Relaxed structures: P-3m1 ZrS2(0001) on R-3 Y6WO12(11-20)

9 cells of ZrS2(0001) on 2 of Y6WO12(11-20), with [1-100] along [1-10-1]; the film is strained by +1.9% and −2.8% in the plane and +0.6% along its normal. The learned potential PET-MAD placed the film on the substrate, for up to three pairs of terminations. DFT then relaxed up to 6 Å on each side of the interface, with the rest of the substrate held and the rest of the film rigid, and the same atoms of each slab alone.

The interface (96 O, 72 S, 8 W, 48 Y and 36 Zr atoms), relaxed in r2SCAN+rVV10:
260
Lattice="6.4185 0 0 2.5511 16.278 0 0 0 56" pbc="T T F"
Y 4.058 0.94 7.237
O 1.242 7.071 7.231
Y 2.125 9.079 7.237
O 5.726 15.21 7.231
O 2.212 1.474 7.978
O 5.062 2.821 7.955
O 6.696 9.613 7.978
O 3.128 10.96 7.955
Y 5.689 7.634 8.12
Y 3.756 15.773 8.12
O 4.864 5.542 8.247
O 2.93 13.681 8.247
O 3.515 8.029 8.414
O 8 16.168 8.414
Y 2.58 5.819 8.521
Y 7.065 13.958 8.521
O 0.835 4.333 8.882
O 5.32 12.472 8.882
W 5.476 4.03 9.26
W 3.542 12.169 9.26
O 3.512 3.974 9.834
O 7.997 12.113 9.834
O 1.134 0.105 10.144
Y 1.96 2.304 10.061
O 5.619 8.244 10.144
Y 6.445 10.443 10.061
O 6.051 2.58 10.461
O 2.262 6.584 10.467
O 4.117 10.719 10.461
O 6.747 14.723 10.467
Y 5.442 0.359 10.781
Y 3.508 8.498 10.781
O 5.586 5.128 10.96
O 3.653 13.267 10.96
O 3.431 0.95 11.294
O 1.497 9.089 11.294
Y 6.74 7.112 11.612
Y 4.806 15.251 11.612
Y 3.251 5.057 11.859
Y 7.736 13.196 11.859
O 2.039 3.118 12.134
O 6.524 11.257 12.134
O 4.267 7.066 12.565
O 8.752 15.205 12.565
Y 6.444 3.763 12.713
Y 4.51 11.902 12.713
O 1.277 5.663 12.918
O 5.762 13.802 12.918
O 5.856 1.503 13.079
O 3.923 9.642 13.079
Y 3.479 1.859 13.33
Y 7.964 9.998 13.33
O 4.34 3.975 13.383
O 2.406 12.114 13.383
O 1.858 0.17 13.646
O 6.343 8.309 13.646
W 0 0 14.16
W 4.485 8.139 14.16
O 2.627 7.97 14.674
O 7.112 16.108 14.674
O 6.563 4.164 14.937
O 4.63 12.303 14.937
Y 1.006 6.28 14.99
Y 5.49 14.419 14.99
O 5.047 6.636 15.242
O 3.113 14.775 15.242
O 3.208 2.477 15.402
O 7.693 10.616 15.402
Y 4.46 4.377 15.607
Y 2.526 12.515 15.607
O 0.217 1.073 15.756
O 4.702 9.213 15.756
O 2.456 5.013 16.18
O 6.941 13.152 16.18
Y 1.284 3.069 16.437
Y 5.769 11.208 16.437
Y 4.167 1.001 16.752
Y 2.234 9.14 16.752
O 7.481 7.196 17.009
O 5.547 15.335 17.009
O 5.234 2.996 17.433
O 3.3 11.135 17.433
Y 5.477 7.832 17.582
Y 3.543 15.971 17.582
O 2.244 1.593 17.787
O 6.728 9.732 17.787
O 4.889 5.573 17.947
O 2.956 13.712 17.947
Y 2.512 5.929 18.199
Y 6.997 14.068 18.199
O 3.373 8.044 18.252
O 7.858 16.183 18.252
O 0.891 4.239 18.515
O 5.376 12.378 18.515
W 5.452 4.069 19.029
W 3.518 12.209 19.029
O 3.594 3.9 19.543
O 8.079 12.039 19.543
O 1.112 0.095 19.806
O 5.596 8.234 19.806
Y 1.972 2.21 19.859
Y 6.457 10.349 19.859
O 6.014 2.566 20.11
O 4.08 10.705 20.11
O 2.241 6.546 20.271
O 6.726 14.685 20.271
Y 5.426 0.307 20.476
Y 3.493 8.446 20.476
O 5.669 5.143 20.624
O 3.735 13.282 20.624
O 1.477 9.098 21.037
O 3.405 0.946 21.065
Y 6.703 7.147 21.306
Y 4.771 15.284 21.306
Y 3.183 5.079 21.588
Y 7.721 13.242 21.604
O 2.003 3.101 21.911
O 6.553 11.288 21.898
O 4.33 7.068 22.198
O 2.399 15.232 22.214
Y 6.415 3.728 22.432
Y 4.53 11.842 22.398
O 5.774 1.465 22.737
O 1.245 5.624 22.698
O 3.882 9.631 22.681
O 5.754 13.785 22.754
Y 3.449 1.795 23.131
O 4.303 3.956 23.076
Y 1.571 9.91 23.097
O 2.462 12.149 23.124
O 6.411 8.242 23.322
O 1.94 0.039 23.377
W 6.345 0.029 23.909
W 4.44 8.123 23.868
O 2.652 7.891 24.259
O 7.151 15.962 24.386
Y 5.337 14.619 24.636
O 6.44 4.16 24.746
Y 7.349 6.381 24.651
O 4.654 12.359 24.844
O 5.036 6.63 24.876
O 3.082 14.719 24.891
O 7.643 10.808 25.113
O 0.396 1.217 25.19
O 3.204 2.557 25.21
Y 4.277 4.491 25.153
O 4.829 9.366 25.172
Y 2.499 12.605 25.199
O 2.307 5.155 25.822
Y 1.364 3.098 26.004
Y 5.832 11.041 26.016
O 6.963 13.262 26.576
S 4.428 13.369 27.948
S 8.082 15.65 27.906
S 1.863 11.23 28.138
S 2.095 0.969 28.193
S 5.334 2.765 28.303
S 5.154 6.19 28.431
S 1.852 7.934 28.415
S 4.997 9.733 28.384
S 2.016 4.44 28.524
Zr 6.969 13.447 28.491
Zr 3.614 15.258 29.541
Zr 4.238 0.735 29.573
Zr 3.953 7.962 29.844
Zr 3.837 11.671 29.804
Zr 0.987 2.58 29.916
Zr 4.14 4.357 29.931
Zr 7.245 6.222 29.936
Zr 7.12 9.849 29.88
S 5.84 15.051 30.666
S 2.452 13.469 30.789
S 6.054 11.845 30.875
S 6.338 0.656 31.12
S 3.163 2.443 31.24
S 2.986 6.179 31.341
S 6.093 8.012 31.316
S 2.857 9.837 31.261
S 6.251 4.327 31.365
S 2.097 0.688 34.186
S 5.233 2.497 34.186
S 1.951 4.306 34.186
S 5.087 6.114 34.186
S 1.805 7.923 34.186
S 4.941 9.732 34.186
S 8.077 11.54 34.186
S 4.795 13.349 34.186
S 7.931 15.158 34.186
Zr 4.224 0.669 35.635
Zr 0.942 2.478 35.635
Zr 4.078 4.287 35.635
Zr 7.214 6.096 35.635
Zr 3.932 7.904 35.635
Zr 7.068 9.713 35.635
Zr 3.785 11.522 35.635
Zr 6.922 13.33 35.635
Zr 3.639 15.139 35.635
S 6.356 0.651 37.084
S 3.074 2.459 37.084
S 6.21 4.268 37.084
S 2.928 6.077 37.084
S 6.064 7.885 37.084
S 2.781 9.694 37.084
S 5.917 11.503 37.084
S 2.635 13.311 37.084
S 5.771 15.12 37.084
S 2.097 0.688 40.076
S 5.233 2.497 40.076
S 1.951 4.306 40.076
S 5.087 6.114 40.076
S 1.805 7.923 40.076
S 4.941 9.732 40.076
S 8.077 11.54 40.076
S 4.795 13.349 40.076
S 7.931 15.158 40.076
Zr 4.224 0.669 41.525
Zr 0.942 2.478 41.525
Zr 4.078 4.287 41.525
Zr 7.214 6.096 41.525
Zr 3.932 7.904 41.525
Zr 7.068 9.713 41.525
Zr 3.785 11.522 41.525
Zr 6.922 13.33 41.525
Zr 3.639 15.139 41.525
S 6.356 0.651 42.974
S 3.074 2.459 42.974
S 6.21 4.268 42.974
S 2.928 6.077 42.974
S 6.064 7.885 42.974
S 2.781 9.694 42.974
S 5.917 11.503 42.974
S 2.635 13.311 42.974
S 5.771 15.12 42.974
S 2.061 0.617 45.9
S 5.197 2.425 45.9
S 1.915 4.234 45.9
S 5.051 6.043 45.9
S 1.768 7.851 45.9
S 4.905 9.66 45.9
S 8.041 11.469 45.9
S 4.758 13.278 45.9
S 7.894 15.086 45.9
Zr 4.188 0.605 47.345
Zr 0.906 2.413 47.345
Zr 4.042 4.222 47.345
Zr 7.178 6.031 47.345
Zr 3.896 7.839 47.345
Zr 7.032 9.648 47.345
Zr 3.749 11.457 47.345
Zr 6.886 13.265 47.345
Zr 3.603 15.074 47.345
S 6.318 0.578 48.793
S 3.036 2.386 48.793
S 6.172 4.195 48.793
S 2.89 6.004 48.793
S 6.026 7.812 48.793
S 2.743 9.621 48.793
S 5.88 11.43 48.793
S 2.597 13.238 48.793
S 5.733 15.047 48.793

The strained slab of P-3m1 ZrS2(0001) alone (72 S and 36 Zr atoms), relaxed in r2SCAN+rVV10:
108
Lattice="6.4185 0 0 2.5511 16.278 0 0 0 33.6" pbc="T T F"
S 2.156 0.77 6.591
S 5.291 2.578 6.59
S 2.009 4.388 6.591
S 5.146 6.196 6.591
S 1.864 8.002 6.59
S 4.999 9.812 6.59
S 8.135 11.622 6.59
S 4.853 13.429 6.591
S 7.986 15.239 6.591
Zr 4.286 0.743 8.04
Zr 1.003 2.551 8.037
Zr 4.14 4.359 8.035
Zr 7.277 6.167 8.041
Zr 3.995 7.976 8.039
Zr 7.131 9.784 8.034
Zr 3.848 11.593 8.039
Zr 6.984 13.402 8.04
Zr 3.7 15.211 8.034
S 6.412 0.729 9.481
S 3.129 2.539 9.482
S 6.264 4.347 9.483
S 2.985 6.154 9.484
S 6.12 7.964 9.483
S 2.837 9.771 9.482
S 5.973 11.58 9.482
S 2.692 13.391 9.482
S 5.826 15.199 9.482
S 2.118 0.696 12.403
S 5.254 2.505 12.403
S 1.972 4.313 12.403
S 5.108 6.122 12.403
S 1.826 7.93 12.403
S 4.962 9.739 12.403
S 8.098 11.548 12.403
S 4.816 13.357 12.403
S 7.952 15.165 12.403
Zr 4.245 0.677 13.852
Zr 0.963 2.486 13.852
Zr 4.099 4.294 13.852
Zr 7.235 6.103 13.852
Zr 3.953 7.912 13.852
Zr 7.089 9.72 13.852
Zr 3.806 11.529 13.852
Zr 6.943 13.338 13.852
Zr 3.66 15.146 13.852
S 6.377 0.658 15.301
S 3.095 2.467 15.301
S 6.231 4.275 15.301
S 2.949 6.084 15.301
S 6.085 7.893 15.301
S 2.802 9.701 15.301
S 5.938 11.51 15.301
S 2.656 13.319 15.301
S 5.792 15.127 15.301
S 2.118 0.696 18.294
S 5.254 2.505 18.294
S 1.972 4.313 18.294
S 5.108 6.122 18.294
S 1.826 7.93 18.294
S 4.962 9.739 18.294
S 8.098 11.548 18.294
S 4.816 13.357 18.294
S 7.952 15.165 18.294
Zr 4.245 0.677 19.743
Zr 0.963 2.486 19.743
Zr 4.099 4.294 19.743
Zr 7.235 6.103 19.743
Zr 3.953 7.912 19.743
Zr 7.089 9.72 19.743
Zr 3.806 11.529 19.743
Zr 6.943 13.338 19.743
Zr 3.66 15.146 19.743
S 6.377 0.658 21.191
S 3.095 2.467 21.191
S 6.231 4.275 21.191
S 2.949 6.084 21.191
S 6.085 7.893 21.191
S 2.802 9.701 21.191
S 5.938 11.51 21.191
S 2.656 13.319 21.191
S 5.792 15.127 21.191
S 2.082 0.624 24.117
S 5.218 2.433 24.117
S 1.936 4.242 24.117
S 5.072 6.05 24.117
S 1.79 7.859 24.117
S 4.926 9.668 24.117
S 8.062 11.476 24.117
S 4.779 13.285 24.117
S 7.915 15.094 24.117
Zr 4.209 0.612 25.562
Zr 0.927 2.421 25.562
Zr 4.063 4.229 25.562
Zr 7.199 6.038 25.562
Zr 3.917 7.847 25.562
Zr 7.053 9.655 25.562
Zr 3.771 11.464 25.562
Zr 6.907 13.273 25.562
Zr 3.624 15.082 25.562
S 6.339 0.585 27.011
S 3.057 2.394 27.011
S 6.193 4.202 27.011
S 2.911 6.011 27.011
S 6.047 7.82 27.011
S 2.764 9.628 27.011
S 5.901 11.437 27.011
S 2.618 13.246 27.011
S 5.754 15.055 27.011
